Relaxed structures: C2/c Y2SiO5(20-1) on C2/c Nb2O5(001)

1 cell of Y2SiO5(20-1) on 2 of Nb2O5(001), with [010] along [1-10]; the film is strained by +2.2% and +1.6% in the plane and −1.1% along its normal. The learned potential PET-MAD placed the film on the substrate, for up to three pairs of terminations. DFT then relaxed up to 6 Å on each side of the interface, with the rest of the substrate held and the rest of the film rigid, and the same atoms of each slab alone.

The strained slab of C2/c Y2SiO5(20-1) alone (60 O, 12 Si and 24 Y atoms), relaxed in r2SCAN+rVV10:
96
Lattice="2.434 6.385 0 -7.3021 6.385 0 0 0 33.6" pbc="T T F"
O -1.444 7.377 6.656
O -5.476 8.376 7.137
O -3.13 9.777 7.503
O 0.87 6.196 7.59
Y -5.284 10.549 7.565
Y -3.434 7.586 7.719
Si -0.304 7.36 7.781
O -3.565 5.269 7.945
O -1.918 2.335 8.263
Si -4.911 4.52 8.486
Y 0.394 1.276 8.623
Y -1.454 4.635 8.582
O -6.216 5.527 8.562
O 0.543 3.598 9.009
O -1.225 6.926 9.108
O -4.694 7.618 9.652
O -2.171 10.183 9.909
O -1.652 4.229 10.599
Y -0.632 8.652 10.748
O -0.467 1.526 10.867
Si -4.268 7.649 11.214
Y 0.511 3.603 11.265
O -2.652 7.695 11.438
O -5.246 11.646 11.361
O -0.113 6.744 11.883
Si 1.519 6.696 11.91
O -4.888 8.991 11.898
Y -3.234 10.628 11.899
O -4.737 6.349 12.108
Y -2.147 5.602 12.265
O -3.539 3.662 12.484
O -0.467 4.245 13.143
O -0.349 0.563 13.413
O -3.29 10.853 14.065
Y -5.486 6.85 14.286
O -3.047 5.726 14.437
Si -0.166 3.714 14.645
Y -3.689 3.536 14.666
O -6.225 9.049 14.733
O -1.184 7.625 14.778
O -1.518 3.05 15.277
O -3.779 8.007 15.321
Si -2.535 6.958 15.407
Y 0.986 7.136 15.385
O 0.348 4.945 15.615
Y -4.519 10.204 15.765
O -6.714 6.199 15.986
O -2.352 10.111 16.638
O -2.233 6.425 16.908
O 0.841 7.012 17.567
Y -0.554 5.071 17.786
O -5.27 10.703 17.942
Si -4.218 3.93 18.143
Y -6.736 6.393 18.171
O -2.587 3.944 18.253
O -5.146 8.057 18.285
O -0.048 3.056 18.803
O -4.794 5.319 18.773
Y -3.2 6.982 18.881
Si -5.718 9.448 18.91
O -2.233 9.059 19.108
Y -2.077 1.928 19.266
O -1.036 6.373 19.485
O -0.397 0.57 20.144
O -5.148 9.658 20.414
O -3.22 7.178 21.066
Y -2.982 9.561 21.287
O -0.543 8.436 21.438
Si 2.337 6.425 21.646
Y -1.185 6.246 21.667
O -3.721 11.759 21.734
O -1.114 3.95 21.779
O -3.669 4.399 22.135
O 0.981 5.7 22.194
Y 1.008 3.433 22.32
Si -2.483 3.315 22.385
O 0.344 1.257 22.681
Y -4.477 6.449 22.828
O -4.257 8.863 22.963
O -2.303 6.605 23.637
O -2.217 2.958 23.937
O -5.178 4.758 24.493
O 0.968 3.436 24.569
Y -0.473 1.577 24.948
O 0.026 6.815 25.031
Y -4.133 9.299 24.988
Si -1.619 6.926 25.077
O -5.327 7.266 25.305
O -2.147 8.363 25.634
Si -5.605 5.707 25.804
Y -3.137 3.802 25.87
Y 0.242 4.807 26.029
O -1.892 5.635 26.037
O -4.825 11.974 25.965
O -1.065 3.054 26.441
O -4.748 4.987 26.946
